Relaxed structures: P4/nmm SmSF(001) on F-43m ZnSe(110)

3 cells of SmSF(001) on 2 of ZnSe(110), with [100] along [1-10]; the film is strained by +3.2% and −2.7% in the plane and +0.0% along its normal. The learned potential PET-MAD placed the film on the substrate, for up to three pairs of terminations. DFT then relaxed up to 6 Å on each side of the interface, with the rest of the substrate held and the rest of the film rigid, and the same atoms of each slab alone.

The strained slab of P4/nmm SmSF(001) alone (18 F, 18 S and 18 Sm atoms), relaxed in r2SCAN+rVV10:
54
Lattice="3.9914 0 0 0 11.2894 0 0 0 32" pbc="T T F"
S 0.007 0.572 6.672
S 0.011 4.335 6.673
S 0.007 8.098 6.673
Sm 2 2.454 7.612
Sm 2.002 6.218 7.612
Sm 2.018 9.981 7.612
F 2.004 0.572 9.138
F 2.006 4.335 9.14
F 2.005 8.098 9.139
F 0.01 2.455 9.192
F 0.01 6.219 9.192
F 0.006 9.982 9.191
Sm 0.009 0.574 10.718
Sm 0.008 4.337 10.718
Sm 0.008 8.1 10.718
S 2.005 2.456 11.565
S 2.005 6.219 11.565
S 2.005 9.982 11.565
S 0.009 0.575 13.587
S 0.009 4.338 13.587
S 0.009 8.101 13.587
Sm 2.005 2.456 14.438
Sm 2.005 6.22 14.438
Sm 2.005 9.983 14.438
F 2.004 0.575 15.962
F 0.009 2.456 16.047
F 2.004 4.338 15.962
F 0.009 6.219 16.047
F 2.004 8.101 15.962
F 0.009 9.982 16.047
Sm 0.009 0.575 17.569
Sm 0.009 4.338 17.569
Sm 0.009 8.101 17.569
S 2.005 2.456 18.421
S 2.005 6.219 18.421
S 2.005 9.982 18.421
S 0.009 0.575 20.443
S 0.009 4.338 20.443
S 0.009 8.101 20.443
Sm 2.002 2.456 21.237
Sm 2.002 6.22 21.237
Sm 2.002 9.983 21.237
F 2.01 0.575 22.725
F 2.01 4.338 22.725
F 2.01 8.102 22.725
F 0.023 2.455 22.803
F 0.023 6.218 22.803
F 0.023 9.981 22.803
Sm 0.021 0.571 24.273
Sm 0.021 4.334 24.273
Sm 0.021 8.097 24.273
S 2.015 2.456 25.192
S 2.015 6.219 25.192
S 2.015 9.982 25.192
